Relaxed structures: CdSe/Zn0.1875Cd0.8125S0.6875Se0.3125 on Zn0.125Cd0.875Se(001)

Each layer is strained to the substrate's lattice, and an alloy is one quasirandom cell.

Bulk Zn0.1875Cd0.8125S0.6875Se0.3125, strained in its (001) plane (13 Cd, 11 S, 5 Se and 3 Zn atoms), relaxed in r2SCAN+rVV10:
32
Lattice="8.5659 0 0 0 8.5659 0 0 0 11.0264" pbc="T T T"
Cd 4.202 0.012 0.723
Cd 0.016 4.325 0.712
Zn 0.092 8.526 0.668
Cd 4.269 4.25 0.769
S 2.007 8.548 2.019
Se 6.548 8.561 1.981
S 6.447 4.295 2.128
S 2.12 4.291 2.157
Cd 2.086 2.088 3.446
Cd 6.47 2.149 3.51
Cd 2.1 6.471 3.482
Cd 6.472 6.426 3.557
S 4.259 2.124 4.789
S 4.254 6.44 4.846
S 0.018 2.012 4.923
S 0.039 6.557 4.979
Zn 0.029 0.029 6.209
Cd 4.254 0.02 6.228
Cd 0.08 4.26 6.151
Cd 4.179 4.261 6.184
S 6.555 0.001 7.41
S 2.011 0.11 7.523
Se 6.434 4.301 7.558
S 2.108 4.163 7.665
Zn 2.082 2.093 8.827
Cd 6.478 2.044 8.918
Cd 2.044 6.462 8.863
Cd 6.544 6.545 8.944
Se 4.15 2.131 10.195
Se 4.271 6.412 10.276
Se 0.136 2.04 10.35
S 0.037 6.542 10.433

A superlattice of the two layers (44 Cd, 18 S, 30 Se and 4 Zn atoms), relaxed in r2SCAN:
96
Lattice="8.5659 0 0 0 8.5659 0 0 0 35.1648" pbc="T T T"
Cd 4.272 4.279 0.747
Cd 4.283 0.004 0.767
Cd 0.002 4.285 0.82
Cd 8.558 8.562 0.791
Se 2.146 0 2.324
Se 6.413 0.001 2.329
Se 2.159 4.283 2.335
Se 6.399 4.282 2.322
Cd 2.145 2.138 3.878
Cd 6.417 2.143 3.877
Cd 2.146 6.428 3.876
Cd 6.415 6.422 3.873
Se 4.281 2.142 5.435
Se 8.564 2.142 5.422
Se 4.282 6.425 5.433
Se 8.563 6.424 5.419
Cd 4.282 0 6.983
Cd 0 4.285 6.974
Cd 4.282 4.284 6.983
Cd -0.001 8.565 6.974
Se 2.14 0 8.531
Se 6.425 0 8.53
Se 2.139 4.284 8.529
Se 6.426 4.284 8.528
Cd 2.145 2.143 10.081
Cd 6.422 2.143 10.079
Cd 2.146 6.424 10.084
Cd 6.422 6.424 10.082
Se -0.001 2.142 11.625
Se 4.285 2.151 11.638
Se 0 6.425 11.628
Se 4.285 6.416 11.642
Cd 0.002 0.001 13.177
Cd 4.284 0.003 13.18
Cd 4.292 4.281 13.212
Cd 8.562 4.283 13.175
Se 2.142 0.005 14.728
Se 6.428 0.004 14.729
Se 2.126 4.279 14.737
Se 6.446 4.28 14.76
Cd 2.114 2.141 16.293
Cd 6.463 2.128 16.305
Cd 2.126 6.427 16.277
Cd 6.451 6.44 16.293
Se 4.284 2.18 17.802
Se 4.282 6.379 17.794
Se 0.012 2.043 17.897
Se 0.014 6.522 17.872
Cd 8.563 4.293 19.324
Zn 0.07 8.551 19.271
Cd 4.236 8.559 19.264
Cd 4.294 4.282 19.406
Se 6.546 8.546 20.6
S 2.025 8.558 20.566
S 2.118 4.29 20.752
S 6.456 4.302 20.781
Cd 2.095 2.082 22.04
Cd 6.465 2.138 22.126
Cd 2.096 6.485 22.065
Cd 6.473 6.431 22.196
S 4.253 2.122 23.406
S 0.028 2.006 23.525
S 4.238 6.443 23.458
S 0.055 6.56 23.592
Zn 0.032 0.031 24.826
Cd 4.25 0.019 24.847
Cd 0.082 4.255 24.764
Cd 4.177 4.263 24.802
S 6.556 0 26.025
S 2.008 0.112 26.144
Se 6.436 4.302 26.178
S 2.106 4.163 26.289
Cd 6.484 2.04 27.541
Zn 2.08 2.091 27.455
Cd 2.039 6.465 27.489
Cd 6.546 6.55 27.57
Se 4.149 2.111 28.808
Se 4.267 6.435 28.899
Se 0.14 2.027 28.981
S 0.038 6.55 29.07
Cd 4.186 0.018 30.402
Cd 4.261 4.245 30.374
Cd 0.021 4.319 30.357
Zn 0.101 8.525 30.354
Se 6.546 0.011 31.651
S 6.427 4.276 31.727
S 2.004 8.555 31.739
S 2.137 4.285 31.785
Cd 2.101 2.127 33.143
Cd 6.45 2.175 33.168
Cd 2.116 6.431 33.156
Cd 6.44 6.396 33.152
S 4.271 2.132 34.51
S 4.28 6.433 34.521
S 0 2.155 34.588
S 8.559 6.409 34.576
